Relaxed surfaces of ThOSe (P4/nmm)

Miller indices refer to the conventional cell with roughly a = 4.0 Å, c = 7.0 Å. A slab's termination, or an adsorbate's site, needn't be the most stable one. Unless it was free, the lattice is the bulk crystal's, which may come from another functional.

A (001) slab (4 O, 4 Se and 4 Th atoms), relaxed in r2SCAN+rVV10:
12
Lattice="4.0298 0 0 0 4.0298 0 0 0 27.7554" pbc="T T F"
Se 3.022 3.022 7.742
Th 1.007 1.007 9.049
O 3.022 1.007 10.367
O 1.007 3.022 10.367
Th 3.022 3.022 11.685
Se 1.007 1.007 12.906
Se 3.022 3.022 14.849
Th 1.007 1.007 16.071
O 3.022 1.007 17.388
O 1.007 3.022 17.388
Th 3.022 3.022 18.706
Se 1.007 1.007 20.014

A (001) slab (6 O, 6 Se and 6 Th atoms), relaxed in r2SCAN+rVV10 with the first 8 atoms held:
18
Lattice="4.0298 0 0 0 4.0298 0 0 0 34.7946" pbc="T T F"
Se 1.007 1.007 12.906
Se 3.022 3.022 14.849
Th 1.007 1.007 16.073
O 3.022 1.007 17.397
O 1.007 3.022 17.397
Th 3.022 3.022 18.722
Se 1.007 1.007 19.945
Se 3.022 3.022 21.888
Se 3.022 3.022 7.742
Th 1.007 1.007 9.049
O 3.022 1.007 10.367
O 1.007 3.022 10.367
Th 3.022 3.022 11.685
Th 1.007 1.007 23.11
O 3.022 1.007 24.427
O 1.007 3.022 24.427
Th 3.022 3.022 25.746
Se 1.007 1.007 27.053
